Relaxed structures: Fm-3m KF(100) on Fm-3m RbCl(100)

8 cells of KF(100) on 5 of RbCl(100), with [010] along [01-3]; the film is strained by −1.8% and −1.8% in the plane and +0.9% along its normal. The learned potential PET-MAD placed the film on the substrate, for up to three pairs of terminations. DFT then relaxed up to 6 Å on each side of the interface, with the rest of the substrate held and the rest of the film rigid, and the same atoms of each slab alone.

The interface (30 Cl, 56 F, 56 K and 30 Rb atoms), relaxed in r2SCAN+rVV10:
172
Lattice="4.634 9.268 0 -9.268 4.634 0 0 0 50.4" pbc="T T F"
Cl -0.005 0.005 7.491
Rb -2.32 2.321 7.493
Cl -4.639 4.639 7.491
Cl -0.005 4.639 7.491
Rb -6.954 6.955 7.493
Rb -2.32 6.955 7.493
Rb 2.314 6.955 7.493
Cl -4.639 9.273 7.491
Cl -0.005 9.273 7.491
Rb -2.32 11.589 7.493
Cl -2.314 2.325 10.741
Cl -6.948 6.958 10.741
Cl -2.314 6.959 10.741
Cl 2.32 6.959 10.741
Cl -2.314 11.592 10.741
Rb -9.26 4.642 10.751
Rb -4.626 4.642 10.751
Rb 0.008 4.642 10.751
Rb -4.626 9.276 10.751
Rb 0.008 9.276 10.751
Cl 0 0 14.036
Rb -2.317 2.317 14.036
Cl -4.634 4.634 14.036
Cl 0 4.634 14.036
Rb -6.951 6.951 14.036
Rb -2.317 6.951 14.036
Rb 2.317 6.951 14.036
Cl -4.634 9.268 14.036
Cl 0 9.268 14.036
Rb -2.317 11.585 14.036
Rb 0 0 17.312
Cl -2.317 2.317 17.312
Rb -4.634 4.634 17.312
Rb 0 4.634 17.312
Cl -6.951 6.951 17.312
Cl -2.317 6.951 17.312
Cl 2.317 6.951 17.312
Rb -4.634 9.268 17.312
Rb 0 9.268 17.312
Cl -2.317 11.585 17.312
Rb -2.313 11.583 20.529
Cl -0.001 0.006 20.62
Rb -2.325 2.312 20.594
Cl -4.624 4.638 20.621
Cl 0.005 4.635 20.569
Rb -6.941 6.937 20.596
Rb -2.317 6.963 20.598
Rb 2.335 6.955 20.599
Cl -4.636 9.261 20.623
Cl 0.011 9.261 20.619
Rb 0.001 4.628 23.73
Cl -2.311 11.582 23.708
Cl -2.327 2.336 23.887
Rb -4.705 4.64 23.917
Cl -6.968 6.93 23.885
Cl 2.344 6.924 23.894
Cl -2.287 6.97 23.895
Rb -4.552 9.255 23.92
Rb 0.019 9.346 23.913
Rb -4.631 13.825 23.914
F -5.591 4.597 26.743
F -0.009 10.295 26.749
F -3.577 9.336 26.758
K -2.274 11.601 26.794
F -4.538 12.917 26.753
K -3.305 3.317 26.892
K -7.88 5.93 26.896
K -4.572 6.963 26.885
K -1.286 8.008 26.903
K 2.363 9.296 26.884
K -5.859 10.627 26.904
F -0.955 2.289 27.088
K 0.067 4.659 27.139
F -2.31 5.657 27.1
F 1.064 7.036 27.107
F -6.831 8.274 27.091
K -5.696 4.626 29.519
K -3.474 9.309 29.522
K 0.024 10.396 29.517
F -2.27 11.603 29.513
K -4.562 12.814 29.523
K -1.07 2.311 29.634
F -3.423 3.415 29.572
F -7.981 5.817 29.575
K -2.294 5.769 29.64
F -4.582 6.965 29.558
K 1.171 7.003 29.644
F -1.188 8.123 29.577
K -6.868 8.166 29.637
F 2.367 9.292 29.559
F -5.746 10.525 29.578
F 0.055 4.654 29.678
F -1.109 2.333 32.244
K -3.426 3.491 32.244
F -5.743 4.65 32.244
K 0.05 4.65 32.244
K -8.06 5.808 32.244
F -2.267 5.808 32.244
K -4.584 6.967 32.244
F 1.208 6.967 32.244
F -6.901 8.125 32.244
K -1.109 8.125 32.244
F -3.426 9.284 32.244
K 2.367 9.284 32.244
K -5.743 10.442 32.244
F 0.05 10.442 32.244
K -2.267 11.601 32.244
F -4.584 12.759 32.244
K -1.109 2.333 34.905
F -3.426 3.491 34.905
K -5.743 4.65 34.905
F 0.05 4.65 34.905
F -8.06 5.808 34.905
K -2.267 5.808 34.905
F -4.584 6.967 34.905
K 1.208 6.967 34.905
K -6.901 8.125 34.905
F -1.109 8.125 34.905
K -3.426 9.284 34.905
F 2.367 9.284 34.905
F -5.743 10.442 34.905
K 0.05 10.442 34.905
F -2.267 11.601 34.905
K -4.584 12.759 34.905
F -1.109 2.333 37.567
K -3.426 3.491 37.567
F -5.743 4.65 37.567
K 0.05 4.65 37.567
K -8.06 5.808 37.567
F -2.267 5.808 37.567
K -4.584 6.967 37.567
F 1.208 6.967 37.567
F -6.901 8.125 37.567
K -1.109 8.125 37.567
F -3.426 9.284 37.567
K 2.367 9.284 37.567
K -5.743 10.442 37.567
F 0.05 10.442 37.567
K -2.267 11.601 37.567
F -4.584 12.759 37.567
K -1.1 2.341 40.23
F -3.421 3.498 40.24
K -5.734 4.657 40.23
F 0.054 4.657 40.24
F -8.055 5.815 40.24
K -2.259 5.816 40.23
F -4.58 6.973 40.24
K 1.217 6.974 40.23
K -6.893 8.133 40.23
F -1.104 8.132 40.24
K -3.417 9.291 40.23
F 2.371 9.29 40.24
F -5.738 10.449 40.24
K 0.058 10.45 40.23
F -2.263 11.607 40.24
K -4.576 12.767 40.23
F -1.109 2.333 42.873
K -3.426 3.492 42.895
F -5.744 4.65 42.873
K 0.05 4.65 42.895
K -8.059 5.809 42.895
F -2.268 5.809 42.873
K -4.584 6.967 42.895
F 1.207 6.967 42.873
F -6.902 8.126 42.873
K -1.109 8.126 42.895
F -3.427 9.284 42.873
K 2.367 9.284 42.895
K -5.743 10.443 42.895
F 0.049 10.443 42.873
K -2.267 11.601 42.895
F -4.585 12.76 42.873

The strained slab of Fm-3m KF(100) alone (56 F and 56 K atoms), relaxed in r2SCAN+rVV10:
112
Lattice="4.634 9.268 0 -9.268 4.634 0 0 0 30.24" pbc="T T F"
K -3.425 3.49 7.132
K 0.053 4.652 7.127
K -8.059 5.806 7.135
K -4.583 6.967 7.129
K -1.108 8.125 7.131
K 2.368 9.285 7.126
K -5.742 10.44 7.136
K -2.27 11.601 7.124
F -1.109 2.335 7.153
F -5.743 4.649 7.152
F -2.268 5.809 7.151
F 1.206 6.968 7.152
F -6.904 8.122 7.157
F -3.43 9.28 7.156
F 0.047 10.444 7.151
F -4.588 12.757 7.154
K -1.116 2.333 9.805
F -3.429 3.492 9.794
K -5.748 4.647 9.801
F 0.047 4.647 9.793
F -8.062 5.809 9.796
K -2.269 5.807 9.806
F -4.588 6.965 9.793
K 1.204 6.965 9.803
K -6.903 8.122 9.809
F -1.113 8.126 9.796
K -3.429 9.284 9.804
F 2.362 9.284 9.794
F -5.75 10.442 9.794
K 0.047 10.441 9.807
F -2.275 11.6 9.791
K -4.588 12.761 9.807
F -1.109 2.331 12.464
K -3.426 3.49 12.464
F -5.743 4.648 12.464
K 0.049 4.648 12.464
K -8.06 5.807 12.464
F -2.268 5.807 12.464
K -4.585 6.965 12.464
F 1.208 6.965 12.464
F -6.902 8.124 12.464
K -1.109 8.124 12.464
F -3.426 9.282 12.464
K 2.366 9.282 12.464
K -5.743 10.441 12.464
F 0.049 10.441 12.464
K -2.268 11.599 12.464
F -4.585 12.758 12.464
K -1.109 2.331 15.126
F -3.426 3.49 15.126
K -5.743 4.648 15.126
F 0.049 4.648 15.126
F -8.06 5.807 15.126
K -2.268 5.807 15.126
F -4.585 6.965 15.126
K 1.208 6.965 15.126
K -6.902 8.124 15.126
F -1.109 8.124 15.126
K -3.426 9.282 15.126
F 2.366 9.282 15.126
F -5.743 10.441 15.126
K 0.049 10.441 15.126
F -2.268 11.599 15.126
K -4.585 12.758 15.126
F -1.109 2.331 17.787
K -3.426 3.49 17.787
F -5.743 4.648 17.787
K 0.049 4.648 17.787
K -8.06 5.807 17.787
F -2.268 5.807 17.787
K -4.585 6.965 17.787
F 1.208 6.965 17.787
F -6.902 8.124 17.787
K -1.109 8.124 17.787
F -3.426 9.282 17.787
K 2.366 9.282 17.787
K -5.743 10.441 17.787
F 0.049 10.441 17.787
K -2.268 11.599 17.787
F -4.585 12.758 17.787
K -1.101 2.339 20.45
F -3.422 3.496 20.46
K -5.735 4.656 20.45
F 0.054 4.655 20.46
F -8.056 5.813 20.46
K -2.259 5.814 20.45
F -4.58 6.972 20.46
K 1.216 6.973 20.45
K -6.893 8.131 20.45
F -1.105 8.13 20.46
K -3.418 9.29 20.45
F 2.371 9.289 20.46
F -5.739 10.447 20.46
K 0.058 10.448 20.45
F -2.263 11.606 20.46
K -4.576 12.765 20.45
F -1.11 2.332 23.093
K -3.426 3.49 23.116
F -5.744 4.649 23.093
K 0.049 4.649 23.116
K -8.06 5.807 23.116
F -2.269 5.807 23.093
K -4.585 6.966 23.116
F 1.207 6.965 23.093
F -6.903 8.124 23.093
K -1.109 8.124 23.116
F -3.427 9.283 23.093
K 2.366 9.283 23.116
K -5.743 10.441 23.116
F 0.048 10.441 23.093
K -2.268 11.6 23.116
F -4.585 12.758 23.093
